Relaxed surfaces of FeGeSi (Cmce)

Miller indices refer to the conventional cell with roughly a = 10.1 Å, b = 8.0 Å, c = 8.0 Å. A slab's termination, or an adsorbate's site, needn't be the most stable one. Unless it was free, the lattice is the bulk crystal's, which may come from another functional.

A (110) slab (16 Fe, 16 Ge and 16 Si atoms), relaxed in r2SCAN:
48
Lattice="6.3987 0 0 0 7.956 0 0 0 25.4947" pbc="T T F"
Ge 2.986 7.555 7.151
Ge 3.29 3.6 7.319
Si 6.058 6.151 7.323
Si 0.055 1.819 7.609
Fe 1.801 5.512 7.824
Fe 5.555 4.013 7.951
Fe 5.005 0.029 8.286
Fe 2.401 1.533 8.444
Si 4.041 5.802 8.586
Ge 0.972 7.646 8.714
Ge 1.236 3.557 8.98
Si 4.502 2.188 9.1
Si 2.071 5.815 10.176
Ge 5.411 4.373 10.263
Ge 5.634 0.403 10.539
Si 2.488 2.147 10.674
Fe 4.224 6.459 10.845
Fe 1.566 7.953 10.997
Fe 1.046 3.973 11.393
Fe 4.778 2.479 11.557
Si 0.119 6.122 11.699
Ge 3.364 4.373 11.835
Ge 3.604 0.397 12.14
Si 0.527 1.835 12.209
Si 4.495 6.121 13.286
Ge 1.419 7.559 13.355
Ge 1.658 3.583 13.66
Si 4.904 1.834 13.795
Fe 0.244 5.477 13.938
Fe 3.976 3.983 14.102
Fe 3.457 0.003 14.498
Fe 0.798 1.497 14.65
Si 2.535 5.809 14.821
Ge 5.787 7.553 14.956
Ge 6.011 3.583 15.232
Si 2.952 2.141 15.319
Si 0.521 5.768 16.394
Ge 3.786 4.399 16.515
Ge 4.051 0.31 16.78
Si 0.981 2.154 16.909
Fe 2.621 6.423 17.051
Fe 0.018 7.927 17.209
Fe 5.866 3.943 17.543
Fe 3.222 2.444 17.671
Si 4.967 6.137 17.886
Si 5.363 1.805 18.172
Ge 1.733 4.356 18.176
Ge 2.037 0.401 18.344

A (101) slab (32 Fe, 32 Ge and 32 Si atoms), relaxed in r2SCAN:
96
Lattice="7.8732 0 0 0 12.8485 0 0 0 25.6632" pbc="T T F"
Ge 5.661 3.733 7.147
Ge 2.212 10.158 7.147
Si 3.54 0.575 7.445
Si 4.333 6.999 7.445
Si 7.507 0.878 7.525
Si 0.367 7.303 7.525
Ge 2.139 4.246 7.56
Ge 5.734 10.67 7.56
Fe 6.342 5.868 7.832
Fe 1.532 12.292 7.832
Fe 7.841 3.247 8.015
Fe 0.032 9.672 8.015
Fe 3.931 2.682 8.372
Fe 3.942 9.106 8.372
Fe 5.476 0.034 8.534
Fe 2.397 6.458 8.534
Ge 1.745 1.813 8.563
Ge 6.128 8.237 8.563
Si 4.19 5.002 8.818
Si 3.683 11.426 8.818
Si 0.357 5.271 9.037
Si 7.516 11.695 9.037
Ge 6.077 2.23 9.222
Ge 1.797 8.654 9.222
Ge 6.105 6.152 10.193
Ge 1.769 12.577 10.193
Si 0.32 3.125 10.352
Si 7.553 9.549 10.352
Si 4.247 3.284 10.603
Si 3.627 9.708 10.603
Ge 6.093 0.196 10.818
Ge 1.78 6.621 10.818
Fe 2.403 1.9 10.889
Fe 5.47 8.324 10.889
Fe 3.945 5.667 11.066
Fe 3.928 12.092 11.066
Fe 0.007 5.155 11.481
Fe 7.867 11.58 11.481
Fe 6.342 2.499 11.649
Fe 1.531 8.923 11.649
Ge 2.159 4.198 11.728
Ge 5.714 10.623 11.728
Si 0.321 1.102 11.936
Si 7.552 7.526 11.936
Si 4.252 1.286 12.182
Si 3.621 7.71 12.182
Ge 5.722 4.688 12.336
Ge 2.151 11.113 12.336
Ge 2.151 2.169 13.328
Ge 5.722 8.593 13.328
Si 3.621 5.571 13.481
Si 4.252 11.995 13.481
Si 7.552 5.755 13.727
Si 0.321 12.18 13.727
Ge 5.714 2.659 13.935
Ge 2.159 9.083 13.935
Fe 1.531 4.358 14.014
Fe 6.342 10.782 14.014
Fe 7.867 1.702 14.183
Fe 0.007 8.126 14.183
Fe 3.928 1.19 14.597
Fe 3.945 7.614 14.597
Ge 6.093 0.237 14.845
Fe 5.47 4.957 14.774
Ge 1.78 6.661 14.845
Fe 2.403 11.382 14.774
Si 3.627 3.573 15.061
Si 4.247 9.997 15.061
Si 7.553 3.733 15.311
Si 0.32 10.157 15.311
Ge 1.769 0.705 15.471
Ge 6.105 7.129 15.471
Ge 1.797 4.628 16.441
Ge 6.077 11.052 16.441
Si 7.516 1.587 16.627
Si 0.357 8.011 16.627
Si 3.683 1.855 16.845
Si 4.19 8.279 16.845
Fe 5.476 0.399 17.129
Ge 6.128 5.044 17.1
Fe 2.397 6.823 17.129
Ge 1.745 11.469 17.1
Fe 3.942 4.175 17.291
Fe 3.931 10.6 17.291
Fe 0.032 3.61 17.648
Fe 7.841 10.034 17.648
Fe 1.532 0.989 17.831
Fe 6.342 7.414 17.831
Ge 5.734 2.612 18.103
Si 0.367 5.979 18.138
Ge 2.139 9.036 18.103
Si 7.507 12.403 18.138
Si 4.333 6.282 18.218
Si 3.54 12.706 18.218
Ge 2.212 3.124 18.516
Ge 5.661 9.548 18.516

A (311) slab (32 Fe, 32 Ge and 32 Si atoms), relaxed in r2SCAN:
96
Lattice="10.2099 0 0 3.164 10.7366 0 0 0 25.0472" pbc="T T F"
Ge 7.086 5.204 6.964
Ge 8.458 10.574 6.954
Si 7.787 8.237 7.219
Si 6.103 3.005 7.273
Fe 5.747 7.228 7.327
Fe 4.157 1.857 7.357
Ge 3.997 8.774 7.645
Si 1.81 1.427 7.818
Ge 2.925 3.842 7.787
Si 3.695 6.214 8.07
Ge 9.813 7.405 8.138
Ge 8.653 2.166 8.31
Fe 10.795 3.307 8.288
Fe 12.104 7.706 8.276
Si 8.936 4.667 8.463
Fe 6.541 1.107 8.602
Si 10.81 9.752 8.601
Ge 3.701 0.311 9.024
Si 6.228 8.613 9.097
Fe 6.829 3.875 9.291
Ge 5.941 6.031 9.305
Fe 8.492 9.438 9.256
Fe 4.563 10.401 9.339
Si 4.816 2.722 9.363
Si 10.695 1.716 9.941
Fe 4.042 4.775 10.04
Fe 10.295 5.849 9.967
Ge 2.716 9.093 9.951
Fe 8.717 0.48 10.126
Ge 1.716 4.088 10.158
Si 2.371 6.551 10.167
Si 7.99 5.427 10.635
Ge 7.091 2.076 10.708
Ge 9.196 7.783 10.799
Si 9.868 10.207 10.922
Fe 4.884 0.908 11.006
Fe 6.838 7.559 11.103
Ge 2.492 0.718 11.266
Si 4.994 8.967 11.284
Si 3.625 3.076 11.523
Ge 4.681 6.468 11.543
Ge 9.943 4.408 11.917
Si 9.301 1.939 11.995
Fe 1.316 2.63 12.089
Fe 2.903 7.98 12.087
Fe 7.589 3.77 12.215
Si 11.107 6.732 12.174
Ge 12.159 10.133 12.229
Ge 5.706 2.411 12.818
Fe 10.276 8.774 12.832
Si 6.758 5.812 12.874
Fe 4.752 4.564 12.96
Fe 6.339 9.914 12.958
Ge 7.922 8.136 13.13
Si 8.564 10.605 13.052
Ge 2.974 6.076 13.504
Si 4.029 9.468 13.525
Ge 1.999 1.089 13.781
Si 2.661 3.577 13.763
Fe 11.026 4.985 13.944
Fe 9.817 0.9 14.041
Si 7.997 2.337 14.126
Ge 8.669 4.761 14.248
Ge 10.774 10.468 14.339
Si 9.875 7.117 14.412
Fe 5.984 1.327 14.922
Si 5.284 5.992 14.88
Ge 5.939 8.456 14.889
Fe 3.613 7.769 15.007
Si 4.006 0.091 15.106
Ge 4.939 3.451 15.096
Fe 7.57 6.695 15.08
Fe 3.092 2.142 15.709
Ge 11.924 6.513 15.742
Si 13.049 9.822 15.685
Fe 9.373 3.106 15.791
Fe 11.036 8.669 15.756
Ge 0.79 1.496 16.023
Si 1.427 3.931 15.95
Fe 8.16 0.701 16.445
Si 7.055 2.792 16.447
Si 8.929 7.877 16.584
Ge 9.212 10.378 16.738
Fe 5.761 4.838 16.771
Fe 7.07 9.237 16.759
Ge 8.052 5.139 16.91
Si 3.959 6.329 16.977
Si 2.681 0.381 17.23
Ge 4.73 8.702 17.26
Ge 3.658 3.77 17.403
Fe 1.908 5.316 17.72
Fe 3.498 10.687 17.69
Si 10.078 4.307 17.829
Si 11.762 9.539 17.774
Ge 9.407 1.97 18.093
Ge 10.778 7.34 18.083

A (201) slab (24 Fe, 24 Ge and 24 Si atoms), relaxed in r2SCAN:
72
Lattice="7.8732 0 0 -3.9366 9.4204 0 0 0 27.1146" pbc="T T F"
Si 0.439 8.856 7.315
Si -3.469 8.949 7.383
Fe 0.028 1.712 7.65
Ge 2.32 1.164 7.857
Fe -1.502 8.005 8.036
Ge -2.187 5.784 8.101
Ge 5.672 1.76 8.326
Ge 2.135 6.383 8.294
Fe 2.401 8.863 8.461
Fe -0.004 5.591 9.075
Si 3.608 2.924 9.302
Si -0.345 3.206 9.334
Si 4.167 7.503 9.279
Si 0.343 7.823 9.474
Fe 3.946 5.196 9.6
Fe 1.54 1.947 10.078
Ge 1.779 4.432 10.072
Ge -1.776 9.094 10.134
Ge -1.777 5.032 10.545
Ge 5.72 0.334 10.569
Fe 5.452 2.744 10.661
Fe 3.943 8.903 11.141
Si 0.33 6.241 11.345
Si 3.606 1.519 11.376
Si -0.314 1.803 11.497
Si 4.264 6.487 11.522
Fe 0.011 8.557 11.707
Fe 2.409 5.282 12.239
Ge 1.777 3.005 12.287
Ge 2.167 7.742 12.254
Ge 6.097 3.664 12.739
Ge -2.152 8.401 12.664
Fe -1.526 6.11 12.761
Fe 3.932 2.844 13.289
Si 7.557 0.204 13.439
Si 0.328 4.883 13.489
Si 3.609 0.452 13.626
Si 4.253 5.131 13.676
Fe 0.005 2.49 13.825
Ge 5.713 1.671 14.376
Fe 1.526 8.645 14.354
Ge 2.152 6.354 14.451
Ge 2.16 2.329 14.828
Fe 1.527 0.052 14.875
Ge -2.167 7.013 14.86
Fe -0.011 6.198 15.408
Si 4.251 3.532 15.617
Si 3.609 8.268 15.592
Si 0.33 3.816 15.739
Si -0.33 8.514 15.77
Fe 3.93 5.852 15.973
Fe 6.358 2.591 16.454
Ge -1.784 5 16.546
Ge 5.714 0.302 16.569
Ge 2.158 0.903 17.043
Fe 2.397 3.387 17.037
Ge 1.776 5.661 16.981
Fe -0.01 0.139 17.514
Si -0.343 6.932 17.64
Si 4.282 2.129 17.781
Si 0.329 2.41 17.812
Si 3.706 7.252 17.836
Fe 0.004 9.164 18.039
Fe -2.401 5.892 18.653
Ge 6.138 3.575 18.789
Ge -2.135 8.372 18.821
Ge 2.187 8.971 19.014
Fe 1.502 6.75 19.079
Ge 1.617 4.171 19.257
Fe 3.908 3.623 19.464
Si 3.469 5.806 19.731
Si -0.439 5.899 19.8
